Monoclinic VZnCd2Sn3 from first principles

VZnCd2Sn3 was derived from VZn3Ga3 (R-3m; itself a constructed crystal) by replacing 66.7% of the Zn by Cd in an ordered pattern, then replacing Ga by Sn.

How was it computed?
We optimised the atoms and lattice with plane-wave PBEsol, keeping the symmetry. We then ran the hybrid HSE06 on the result. For comparison we relaxed it with the machine-learned potential SevenNet-l3i5.

Computing times, on virtual CPUs of a shared AMD EPYC server
Method | k-points | One run
PBEsol | 8×8×8 | 2 min on 2 CPUs
r2SCAN | 8×8×8 | 92 s on 2 CPUs
HSE06 | 7×7×7 | 88 s on 16 CPUs
HSE12 | 7×7×7 | 77 s on 16 CPUs
SevenNet-l3i5 | n/a | under 1 s on 1 CPU
PBEsol+DMFT (w2dynamics) | 8×6×6 | not given
One run is the wall time to compute the 7-atom cell from scratch, at fixed geometry with those k-points, plus any analysis of its bands, orbitals and charges, which differs between methods. DMFT's k-points and times are for primitive cells, which can have fewer atoms, and one run covers its bands and all the iterations of its loop.

A machine-learned potential finds that this structure, once disturbed, distorts and gains at least 113 meV per atom. HSE06 tends to make a metal's bands too wide and its moments too large, so a GGA is often nearer to measurement. The density of states is a broadened average over interpolated bands, and can be 20% or more from the value at the Fermi level itself. Bulk VZnCd2Sn3 was computed with parallel spins. At its relaxed geometry under PBEsol, the lower of two antiparallel starts ends about 75 meV per magnetic atom lower, so the moment, gap and stability given are not the ground state's.

Where are the atoms?
The crystal is monoclinic, C2/m (No. 12), with a = 9.759 Å, b = 6.536 Å, c = 5.869 Å, β = 124.9°. Its sites are V 2a (0, 0, 0); Cd 4f (1/4, 1/4, 1/2); Zn 2c (0, 0, 1/2); Sn 4e (1/4, 1/4, 0), 2b (0, 1/2, 0).

What does the calculation predict?
Property | PBEsol | HSE06 | SevenNet-l3i5
Formation energy (eV/atom) | 0.210 | n/a | 0.163
Spin moment per atom (μB) | 0.21 | 0.42 | n/a
Volume per atom (Å³) | 21.92 | n/a | 23.23
Bulk modulus (GPa) | n/a | n/a | 50
Density of states at E_F (states/eV per atom) | 0.63 | 0.37 | n/a
Highest phonon at Γ (cm⁻¹) | 205 | n/a | 171

It has no band gap in PBEsol. It has none in HSE06 or HSE12 either. Dynamical mean-field theory (PBEsol+DMFT in w2dynamics; U = 4.9 eV and J = 0.64 eV on V d) describes the paramagnet at 600 K. Such results depend on U and J. The paramagnet is a bad metal, in which d electrons of V scatter too strongly to form quasiparticles, so it has no mass enhancement. It has unscreened d moments of up to 2.6 μB.

What is known of its stability?
At 0 K, PBEsol finds it unstable in this magnetic order. In PBEsol it is unstable against its elements.